Relaxed structures: Pm-3m Ni3Si(110) on P-3m1 La2O3(0001)

4 cells of Ni3Si(110) on 5 of La2O3(0001), with [001] along [1-100]; the film is strained by +0.3% and −1.7% in the plane and +0.9% along its normal. The learned potential PET-MAD placed the film on the substrate, for up to three pairs of terminations. DFT then relaxed up to 6 Å on each side of the interface, with the rest of the substrate held and the rest of the film rigid, and the same atoms of each slab alone.

The interface (30 La, 60 Ni, 45 O and 20 Si atoms), relaxed in r2SCAN+rVV10:
155
Lattice="0 6.7967 0 -9.8102 -3.3984 0 0 0 43.2" pbc="T T F"
O -5.888 -1.136 6.997
O -7.849 2.262 6.997
O -3.925 2.262 6.997
O -0.001 2.262 6.997
O -1.963 5.66 6.997
La -7.851 -2.271 7.625
La -5.889 1.127 7.625
La -1.965 1.127 7.625
La -3.927 4.525 7.625
La -0.003 4.525 7.625
O -9.808 -3.392 9.16
O -7.846 0.007 9.16
O -3.921 0.007 9.16
O -5.883 3.405 9.16
O -1.959 3.405 9.16
La -5.889 -1.135 10.654
La -7.851 2.263 10.654
La -3.927 2.263 10.654
La -0.003 2.263 10.654
La -1.965 5.662 10.654
O -7.846 -2.265 11.327
O -9.808 1.134 11.327
O -5.884 1.134 11.327
O -1.96 1.134 11.327
O -3.922 4.532 11.327
O -5.886 -1.133 13.093
O -7.848 2.266 13.093
O -3.924 2.266 13.093
O 0 2.266 13.093
O -1.962 5.664 13.093
La -7.848 -2.266 13.751
La -5.886 1.133 13.751
La -1.962 1.133 13.751
La -3.924 4.531 13.751
La 0 4.531 13.751
O -7.848 0 15.242
O -3.924 0 15.242
O 0 0 15.242
O -5.886 3.398 15.242
O -1.962 3.398 15.242
La -5.886 -1.133 16.732
La -7.848 2.266 16.732
La -3.924 2.266 16.732
La 0 2.266 16.732
La -1.962 5.664 16.732
O -7.848 -2.266 17.391
O -5.886 1.133 17.391
O -1.962 1.133 17.391
O -3.924 4.531 17.391
O 0 4.531 17.391
O -9.805 -1.16 19.154
O -5.887 -1.115 19.182
O -7.836 2.284 19.194
O -3.929 2.285 19.186
O -1.967 5.643 19.16
La -7.839 -2.241 19.848
La -9.8 1.106 19.811
La -1.973 1.111 19.817
La -5.877 1.141 19.854
La -3.934 4.555 19.851
O -7.965 0.029 21.297
O -3.837 0.037 21.289
O -5.87 3.438 21.329
O -1.858 3.349 21.37
O -0.074 6.746 21.368
La -7.845 2.288 22.761
La -3.932 2.293 22.803
La -0.049 2.298 22.827
La -1.888 5.695 22.816
La -5.867 -1.158 22.968
O -5.9 1.135 23.238
O -7.904 -2.264 23.301
O -3.82 4.55 23.299
O -2.057 1.075 23.63
O -9.705 1.08 23.691
Ni -8.299 -2.403 25.179
Ni -5.901 1.097 25.164
Ni -3.491 4.406 25.198
Ni -8.419 0.847 25.261
Ni -3.346 0.826 25.26
Ni -1.026 0.92 25.282
Ni -0.972 4.301 25.301
Ni -5.939 4.162 25.406
Ni -4.783 -0.756 26.406
Si -7.099 -0.735 26.354
Si -7.205 2.564 26.404
Si -2.22 2.671 26.405
Si -2.187 5.962 26.426
Ni -9.595 -0.823 26.505
Ni -4.533 2.595 26.467
Ni -9.547 2.652 26.468
Ni -8.279 -2.467 27.611
Ni -5.909 0.976 27.618
Ni -3.42 4.384 27.627
Ni -3.441 0.836 27.666
Ni -8.344 0.895 27.664
Ni -0.987 0.895 27.683
Ni -5.834 4.269 27.738
Ni -0.98 4.328 27.683
Ni -2.236 2.613 28.85
Si -9.568 -0.797 28.889
Ni -7.086 -0.781 28.863
Si -4.674 -0.781 28.881
Si -9.559 2.622 28.885
Ni -7.14 2.614 28.9
Si -4.652 2.602 28.885
Ni -2.193 6.009 28.93
Ni -8.355 -2.469 30.099
Ni -8.342 0.9 30.117
Ni -5.881 0.919 30.104
Ni -3.437 0.919 30.122
Ni -0.987 0.932 30.129
Ni -5.907 4.311 30.15
Ni -3.452 4.307 30.103
Ni -0.983 4.293 30.124
Ni -9.566 -0.785 31.347
Si -7.113 -0.785 31.347
Ni -4.661 -0.785 31.347
Ni -9.566 2.613 31.347
Si -7.113 2.613 31.347
Ni -4.661 2.614 31.347
Si -2.208 2.614 31.347
Si -2.208 6.012 31.347
Ni -8.344 -2.484 32.572
Ni -8.344 0.914 32.572
Ni -5.882 0.914 32.574
Ni -3.439 0.914 32.572
Ni -0.977 0.914 32.574
Ni -5.882 4.312 32.574
Ni -3.439 4.313 32.572
Ni -0.977 4.313 32.574
Si -9.564 -0.784 33.809
Ni -7.114 -0.784 33.763
Si -4.659 -0.784 33.809
Si -9.564 2.614 33.809
Ni -7.114 2.614 33.763
Si -4.659 2.615 33.809
Ni -2.209 2.614 33.763
Ni -2.209 6.013 33.763
Ni -8.338 -2.483 35.065
Ni -8.338 0.915 35.065
Ni -5.895 0.915 35.067
Ni -3.433 0.915 35.065
Ni -0.99 0.915 35.067
Ni -5.895 4.313 35.067
Ni -3.433 4.313 35.065
Ni -0.99 4.313 35.067
Si -7.117 -0.784 36.096
Si -7.117 2.614 36.096
Si -2.212 2.614 36.096
Si -2.212 6.013 36.096
Ni -9.568 -0.784 36.21
Ni -4.662 -0.784 36.21
Ni -9.568 2.614 36.21
Ni -4.662 2.614 36.21

The strained slab of Pm-3m Ni3Si(110) alone (60 Ni and 20 Si atoms), relaxed in r2SCAN+rVV10:
80
Lattice="0 6.7967 0 -9.8102 -3.3984 0 0 0 24" pbc="T T F"
Ni -8.307 -2.471 6.527
Ni -8.307 0.928 6.527
Ni -5.898 0.925 6.526
Ni -3.402 0.928 6.527
Ni -0.992 0.925 6.526
Ni -5.898 4.324 6.526
Ni -3.402 4.326 6.527
Ni -0.992 4.324 6.526
Si -7.102 -0.773 7.609
Si -7.102 2.626 7.609
Si -2.197 2.626 7.609
Si -2.197 6.024 7.609
Ni -9.556 -0.773 7.674
Ni -4.651 -0.773 7.674
Ni -9.556 2.626 7.674
Ni -4.651 2.626 7.674
Ni -8.332 -2.472 8.916
Ni -8.332 0.927 8.916
Ni -5.874 0.926 8.916
Ni -3.427 0.927 8.916
Ni -0.969 0.926 8.916
Ni -5.874 4.324 8.916
Ni -3.427 4.325 8.916
Ni -0.969 4.324 8.916
Si -9.555 -0.773 10.121
Ni -7.103 -0.773 10.119
Si -4.65 -0.773 10.121
Si -9.555 2.626 10.121
Ni -7.103 2.625 10.119
Si -4.65 2.626 10.121
Ni -2.198 2.625 10.119
Ni -2.198 6.024 10.119
Ni -8.331 -2.472 11.363
Ni -8.331 0.926 11.363
Ni -5.876 0.926 11.364
Ni -3.426 0.926 11.363
Ni -0.971 0.926 11.364
Ni -5.876 4.325 11.364
Ni -3.426 4.324 11.363
Ni -0.971 4.325 11.364
Ni -9.555 -0.773 12.586
Si -7.103 -0.773 12.586
Ni -4.65 -0.773 12.586
Ni -9.555 2.625 12.586
Si -7.103 2.625 12.586
Ni -4.65 2.625 12.586
Si -2.198 2.625 12.586
Si -2.198 6.024 12.586
Ni -8.333 -2.473 13.811
Ni -8.333 0.926 13.811
Ni -5.872 0.926 13.813
Ni -3.428 0.926 13.811
Ni -0.966 0.926 13.813
Ni -5.872 4.324 13.813
Ni -3.428 4.324 13.811
Ni -0.966 4.324 13.813
Si -9.553 -0.772 15.049
Ni -7.103 -0.772 15.002
Si -4.648 -0.772 15.049
Si -9.553 2.626 15.049
Ni -7.103 2.626 15.002
Si -4.648 2.626 15.049
Ni -2.198 2.626 15.002
Ni -2.198 6.024 15.002
Ni -8.327 -2.472 16.305
Ni -8.327 0.927 16.305
Ni -5.884 0.926 16.307
Ni -3.422 0.927 16.305
Ni -0.979 0.927 16.307
Ni -5.884 4.325 16.307
Ni -3.422 4.325 16.305
Ni -0.979 4.325 16.307
Si -7.106 -0.772 17.336
Si -7.106 2.626 17.336
Si -2.201 2.626 17.336
Si -2.201 6.024 17.336
Ni -9.557 -0.772 17.45
Ni -4.652 -0.772 17.45
Ni -9.557 2.626 17.45
Ni -4.652 2.626 17.45

The interface (30 La, 60 Ni, 45 O and 20 Si atoms), relaxed in r2SCAN+rVV10:
155
Lattice="0 6.7967 0 -9.8102 -3.3984 0 0 0 43.2" pbc="T T F"
O -5.888 -1.136 7.005
O -7.849 2.262 7.005
O -3.925 2.262 7.005
O -0.001 2.262 7.005
O -1.963 5.66 7.005
La -7.851 -2.271 7.633
La -5.889 1.127 7.633
La -1.965 1.127 7.633
La -3.927 4.525 7.633
La -0.003 4.525 7.633
O -9.808 -3.392 9.168
O -7.846 0.007 9.168
O -3.921 0.007 9.168
O -5.883 3.405 9.168
O -1.959 3.405 9.168
La -5.889 -1.135 10.662
La -7.851 2.263 10.662
La -3.927 2.263 10.662
La -0.003 2.263 10.662
La -1.965 5.662 10.662
O -7.846 -2.265 11.335
O -9.808 1.134 11.335
O -5.884 1.134 11.335
O -1.96 1.134 11.335
O -3.922 4.532 11.335
O -5.886 -1.133 13.101
O -7.848 2.266 13.101
O -3.924 2.266 13.101
O 0 2.266 13.101
O -1.962 5.664 13.101
La -7.848 -2.266 13.759
La -5.886 1.133 13.759
La -1.962 1.133 13.759
La -3.924 4.531 13.759
La 0 4.531 13.759
O -7.848 0 15.25
O -3.924 0 15.25
O 0 0 15.25
O -5.886 3.398 15.25
O -1.962 3.398 15.25
La -5.886 -1.133 16.74
La -7.848 2.266 16.74
La -3.924 2.266 16.74
La 0 2.266 16.74
La -1.962 5.664 16.74
O -7.848 -2.266 17.399
O -5.886 1.133 17.399
O -1.962 1.133 17.399
O -3.924 4.531 17.399
O 0 4.531 17.399
O -5.908 -1.12 19.121
O -1.934 5.678 19.129
O -7.782 2.252 19.239
O -0.074 2.255 19.246
O -3.923 2.236 19.403
La -7.857 -2.232 19.834
La -9.796 1.165 19.835
La -5.868 1.045 19.903
La -1.987 1.044 19.909
La -3.925 4.601 19.886
O -3.921 -0.364 21.306
O -8.035 -0.162 21.375
O -9.604 3.263 21.404
O -6.007 3.912 21.563
O -1.846 3.889 21.568
O -5.819 1.286 22.433
O -2.031 1.263 22.474
La -0.093 2.445 22.735
La -7.741 2.472 22.773
La -3.921 2.449 22.874
La -5.955 -0.957 22.951
La -1.891 5.816 22.967
O -8.185 -2.193 23.836
O -9.45 1.175 23.79
O -3.936 4.686 23.769
Ni -1.601 1.092 25.34
Si -8.989 1.066 25.447
Ni -6.288 1.085 25.36
Si -8.784 -2.331 25.462
Si -3.959 4.531 25.471
Si -3.962 1.007 25.62
Ni -6.441 4.433 25.607
Ni -1.525 4.427 25.641
Ni -7.648 -0.509 26.535
Ni -7.691 2.639 26.502
Ni -0.236 2.658 26.507
Ni -0.279 6.261 26.525
Ni -5.187 -0.659 26.593
Ni -2.735 -0.631 26.601
Ni -5.152 2.782 26.56
Ni -2.772 2.752 26.574
Ni -8.782 -2.337 27.84
Si -6.404 1.078 27.85
Si -1.522 1.077 27.842
Ni -8.957 1.063 27.854
Ni -3.977 1.058 27.914
Si -6.423 4.46 27.901
Ni -3.95 4.466 27.876
Si -1.504 4.462 27.926
Ni -7.643 -0.598 29.064
Ni -5.198 -0.647 29.085
Ni -2.731 -0.635 29.089
Ni -7.638 2.724 29.051
Ni -0.289 2.717 29.052
Ni -5.195 2.778 29.072
Ni -2.735 2.763 29.078
Ni -0.285 6.209 29.06
Si -8.861 -2.333 30.308
Si -8.873 1.066 30.307
Ni -6.405 1.066 30.311
Si -3.965 1.064 30.343
Ni -1.52 1.066 30.317
Ni -6.436 4.46 30.311
Si -3.963 4.464 30.32
Ni -1.491 4.461 30.31
Ni -7.642 -0.635 31.54
Ni -5.19 -0.635 31.54
Ni -2.737 -0.635 31.54
Ni -7.642 2.763 31.54
Ni -5.19 2.763 31.54
Ni -2.737 2.763 31.54
Ni -0.285 2.763 31.54
Ni -0.285 6.162 31.54
Ni -8.868 -2.333 32.766
Ni -8.868 1.065 32.766
Si -6.415 1.065 32.766
Ni -3.963 1.065 32.766
Si -1.51 1.065 32.766
Si -6.415 4.464 32.766
Ni -3.963 4.463 32.766
Si -1.51 4.463 32.766
Ni -7.643 -0.634 33.97
Ni -5.192 -0.634 33.968
Ni -2.738 -0.634 33.97
Ni -7.643 2.764 33.97
Ni -5.192 2.764 33.968
Ni -2.738 2.764 33.97
Ni -0.287 2.764 33.968
Ni -0.287 6.162 33.968
Ni -6.416 1.065 35.202
Ni -1.511 1.065 35.202
Ni -6.416 4.463 35.202
Ni -1.511 4.463 35.202
Si -8.866 -2.332 35.272
Si -8.866 1.066 35.272
Si -3.961 1.066 35.272
Si -3.961 4.465 35.272
Ni -5.152 -0.634 36.349
Ni -5.152 2.765 36.349
Ni -0.247 2.765 36.349
Ni -0.247 6.163 36.349
Ni -7.675 -0.635 36.354
Ni -2.77 -0.635 36.354
Ni -7.675 2.764 36.354
Ni -2.77 2.764 36.354

The strained slab of Pm-3m Ni3Si(110) alone (60 Ni and 20 Si atoms), relaxed in r2SCAN+rVV10:
80
Lattice="0 6.7967 0 -9.8102 -3.3984 0 0 0 24" pbc="T T F"
Ni -6.393 1.01 6.524
Ni -1.488 1.01 6.524
Ni -6.393 4.409 6.524
Ni -1.488 4.409 6.524
Si -8.846 -2.388 6.668
Si -8.846 1.01 6.668
Si -3.941 1.01 6.668
Si -3.941 4.409 6.668
Ni -7.624 -0.688 7.668
Ni -5.163 -0.69 7.669
Ni -2.719 -0.688 7.668
Ni -7.624 2.71 7.668
Ni -5.163 2.708 7.669
Ni -2.719 2.71 7.668
Ni -0.258 2.708 7.669
Ni -0.258 6.107 7.669
Si -6.393 1.01 8.948
Si -1.488 1.01 8.948
Si -6.393 4.408 8.948
Si -1.488 4.408 8.948
Ni -8.846 -2.388 8.989
Ni -8.846 1.01 8.989
Ni -3.941 1.01 8.989
Ni -3.941 4.408 8.989
Ni -7.614 -0.69 10.169
Ni -5.172 -0.689 10.169
Ni -2.709 -0.69 10.169
Ni -7.614 2.708 10.169
Ni -5.172 2.71 10.169
Ni -2.709 2.708 10.169
Ni -0.267 2.71 10.169
Ni -0.267 6.108 10.169
Si -8.845 -2.389 11.432
Si -8.845 1.01 11.432
Ni -6.393 1.01 11.404
Si -3.94 1.01 11.432
Ni -1.488 1.01 11.404
Ni -6.393 4.408 11.404
Si -3.94 4.408 11.432
Ni -1.488 4.408 11.404
Ni -7.62 -0.69 12.636
Ni -5.167 -0.69 12.636
Ni -2.715 -0.69 12.636
Ni -7.62 2.709 12.636
Ni -5.167 2.709 12.636
Ni -2.715 2.709 12.636
Ni -0.262 2.709 12.636
Ni -0.262 6.107 12.636
Ni -8.846 -2.388 13.862
Ni -8.846 1.01 13.862
Si -6.392 1.01 13.863
Ni -3.941 1.01 13.862
Si -1.487 1.01 13.863
Si -6.392 4.409 13.863
Ni -3.941 4.409 13.862
Si -1.487 4.409 13.863
Ni -7.621 -0.689 15.067
Ni -5.17 -0.689 15.064
Ni -2.716 -0.689 15.067
Ni -7.621 2.71 15.067
Ni -5.17 2.709 15.064
Ni -2.716 2.709 15.067
Ni -0.265 2.709 15.064
Ni -0.265 6.108 15.064
Ni -6.394 1.01 16.298
Ni -1.489 1.01 16.298
Ni -6.394 4.409 16.298
Ni -1.489 4.409 16.298
Si -8.843 -2.387 16.368
Si -8.843 1.011 16.368
Si -3.938 1.011 16.368
Si -3.938 4.41 16.368
Ni -7.652 -0.689 17.45
Ni -5.13 -0.688 17.446
Ni -2.747 -0.689 17.45
Ni -7.652 2.709 17.45
Ni -5.13 2.71 17.446
Ni -2.747 2.709 17.45
Ni -0.225 2.71 17.446
Ni -0.225 6.108 17.446

The interface (30 La, 60 Ni, 45 O and 20 Si atoms), relaxed in r2SCAN+rVV10:
155
Lattice="0 6.7967 0 -9.8102 -3.3984 0 0 0 43.2" pbc="T T F"
O -5.888 -1.136 6.564
O -7.849 2.262 6.564
O -3.925 2.262 6.564
O -0.001 2.262 6.564
O -1.963 5.66 6.564
La -7.851 -2.271 7.192
La -5.889 1.127 7.192
La -1.965 1.127 7.192
La -3.927 4.525 7.192
La -0.003 4.525 7.192
O -9.808 -3.392 8.727
O -7.846 0.007 8.727
O -3.921 0.007 8.727
O -5.883 3.405 8.727
O -1.959 3.405 8.727
La -5.889 -1.135 10.221
La -7.851 2.263 10.221
La -3.927 2.263 10.221
La -0.003 2.263 10.221
La -1.965 5.662 10.221
O -7.846 -2.265 10.895
O -9.808 1.134 10.895
O -5.884 1.134 10.895
O -1.96 1.134 10.895
O -3.922 4.532 10.895
O -5.886 -1.133 12.66
O -7.848 2.266 12.66
O -3.924 2.266 12.66
O 0 2.266 12.66
O -1.962 5.664 12.66
La -7.848 -2.266 13.319
La -5.886 1.133 13.319
La -1.962 1.133 13.319
La -3.924 4.531 13.319
La 0 4.531 13.319
O -7.848 0 14.809
O -3.924 0 14.809
O 0 0 14.809
O -5.886 3.398 14.809
O -1.962 3.398 14.809
La -5.886 -1.133 16.3
La -7.848 2.266 16.3
La -3.924 2.266 16.3
La 0 2.266 16.3
La -1.962 5.664 16.3
O -7.848 -2.266 16.958
O -5.886 1.133 16.958
O -1.962 1.133 16.958
O -3.924 4.531 16.958
O 0 4.531 16.958
O -5.885 -1.135 18.721
O -0.001 2.27 18.711
O -7.851 2.273 18.767
O -3.935 2.254 18.757
O -1.95 5.656 18.761
La -7.857 -2.239 19.428
La -9.795 1.107 19.412
La -5.907 1.109 19.398
La -1.943 1.143 19.389
La -3.928 4.534 19.382
O -7.845 -0.028 20.826
O -3.95 -0.049 20.892
O -0.021 0.071 20.903
O -1.959 3.336 20.873
O -5.849 3.455 20.916
La -3.95 2.26 22.276
La -1.909 5.688 22.305
La -5.829 -1.176 22.423
La -7.894 2.257 22.38
La -0.063 2.299 22.512
O -9.807 1.15 22.826
O -5.933 1.107 22.847
O -7.846 -2.253 22.905
O -2.03 1.116 22.968
O -3.831 4.486 22.966
Ni -5.865 1.077 24.715
Ni -3.303 4.434 24.747
Ni -7.863 -2.326 24.767
Ni -2.671 1.047 24.771
Ni -9.396 -0.666 25.832
Ni -4.464 -0.587 25.826
Ni -4.455 2.674 25.842
Ni -9.396 2.754 25.796
Si -6.911 -0.607 25.873
Si -6.934 2.718 25.875
Si -2.002 2.851 25.901
Si -2.016 6.03 25.901
Ni -0.853 1.034 26.941
Ni -5.747 4.442 26.916
Ni -8.145 1.047 26.974
Ni -0.778 4.449 27.031
Ni -8.199 -2.359 27.081
Ni -5.706 1.047 27.087
Ni -3.248 1.038 27.095
Ni -3.281 4.443 27.095
Si -9.384 -0.667 28.284
Ni -6.933 -0.666 28.278
Si -4.484 -0.656 28.283
Ni -2.008 -0.656 28.301
Si -4.482 2.742 28.287
Ni -2.002 2.74 28.293
Si -9.384 2.754 28.269
Ni -6.927 2.752 28.284
Ni -8.15 -2.356 29.523
Ni -8.167 1.045 29.481
Ni -5.708 1.04 29.526
Ni -3.249 1.045 29.522
Ni -0.782 1.042 29.492
Ni -5.689 4.443 29.485
Ni -3.251 4.439 29.519
Ni -0.795 4.441 29.517
Ni -9.383 -0.657 30.745
Si -6.93 -0.657 30.745
Ni -4.478 -0.657 30.745
Si -2.025 -0.657 30.745
Ni -9.383 2.742 30.745
Si -6.93 2.742 30.745
Ni -4.478 2.742 30.745
Si -2.025 2.742 30.745
Ni -8.146 -2.356 31.952
Ni -8.146 1.043 31.952
Ni -5.69 1.042 31.983
Ni -3.241 1.043 31.952
Ni -0.785 1.042 31.983
Ni -5.69 4.441 31.983
Ni -3.241 4.441 31.952
Ni -0.785 4.441 31.983
Si -9.389 -0.656 33.203
Ni -6.918 -0.656 33.185
Si -4.484 -0.656 33.203
Ni -2.013 -0.656 33.185
Si -9.389 2.743 33.203
Ni -6.918 2.742 33.185
Si -4.484 2.743 33.203
Ni -2.013 2.742 33.185
Ni -8.214 -2.355 34.368
Ni -8.214 1.043 34.368
Ni -3.309 1.043 34.368
Ni -3.309 4.441 34.368
Ni -5.734 1.043 34.501
Ni -0.829 1.043 34.501
Ni -5.734 4.441 34.501
Ni -0.829 4.441 34.501
Si -6.868 -0.654 35.558
Si -1.963 -0.654 35.558
Si -6.868 2.744 35.558
Si -1.963 2.744 35.558
Ni -9.36 -0.655 35.68
Ni -4.455 -0.655 35.68
Ni -9.36 2.743 35.68
Ni -4.455 2.743 35.68
Ni -7.759 -2.354 36.663
Ni -7.759 1.045 36.663
Ni -2.854 1.045 36.663
Ni -2.854 4.443 36.663

The strained slab of Pm-3m Ni3Si(110) alone (60 Ni and 20 Si atoms), relaxed in r2SCAN+rVV10:
80
Lattice="0 6.7967 0 -9.8102 -3.3984 0 0 0 25.6" pbc="T T F"
Ni -5.743 1.03 6.838
Ni -7.708 -2.37 6.939
Ni -3.107 1.028 6.859
Ni -2.861 4.428 6.905
Ni -9.356 -0.729 7.893
Ni -4.465 -0.724 7.898
Ni -9.357 2.789 7.889
Ni -4.465 2.783 7.897
Si -6.889 -0.598 7.967
Si -1.989 -0.638 7.971
Si -6.889 2.656 7.968
Si -1.988 2.696 7.97
Ni -8.152 1.029 9.044
Ni -0.849 1.03 9.045
Ni -5.777 4.428 9.048
Ni -0.811 4.429 9.016
Ni -8.225 -2.371 9.212
Ni -5.673 1.031 9.188
Ni -3.281 1.029 9.184
Ni -3.3 4.427 9.206
Si -9.392 -0.658 10.351
Ni -6.939 -0.669 10.37
Si -4.485 -0.684 10.381
Ni -2.004 -0.674 10.369
Si -9.392 2.715 10.35
Ni -6.939 2.727 10.371
Si -4.484 2.743 10.381
Ni -2.004 2.732 10.369
Ni -8.149 -2.369 11.617
Ni -8.171 1.029 11.571
Ni -5.712 1.029 11.615
Ni -3.251 1.029 11.6
Ni -0.783 1.029 11.578
Ni -5.694 4.428 11.576
Ni -3.24 4.428 11.614
Ni -0.79 4.427 11.576
Ni -9.386 -0.67 12.827
Si -6.934 -0.67 12.827
Ni -4.481 -0.67 12.827
Si -2.029 -0.67 12.827
Ni -9.386 2.728 12.827
Si -6.934 2.728 12.827
Ni -4.481 2.728 12.827
Si -2.029 2.728 12.827
Ni -8.15 -2.369 14.035
Ni -8.15 1.029 14.035
Ni -3.245 1.029 14.035
Ni -3.245 4.427 14.035
Ni -5.694 1.029 14.066
Ni -0.789 1.029 14.066
Ni -5.694 4.427 14.066
Ni -0.789 4.427 14.066
Si -9.393 -0.669 15.285
Ni -6.922 -0.67 15.268
Si -4.488 -0.669 15.285
Ni -2.017 -0.67 15.268
Si -9.393 2.729 15.285
Ni -6.922 2.729 15.268
Si -4.488 2.729 15.285
Ni -2.017 2.729 15.268
Ni -8.218 -2.369 16.451
Ni -8.218 1.029 16.451
Ni -3.313 1.029 16.451
Ni -3.313 4.428 16.451
Ni -5.738 1.029 16.584
Ni -0.833 1.029 16.584
Ni -5.738 4.428 16.584
Ni -0.833 4.428 16.584
Si -6.872 -0.668 17.641
Si -1.966 -0.668 17.641
Si -6.872 2.73 17.641
Si -1.966 2.73 17.641
Ni -9.364 -0.669 17.763
Ni -4.459 -0.669 17.763
Ni -9.364 2.73 17.763
Ni -4.459 2.73 17.763
Ni -7.763 -2.367 18.745
Ni -7.763 1.031 18.745
Ni -2.858 1.031 18.745
Ni -2.858 4.429 18.745
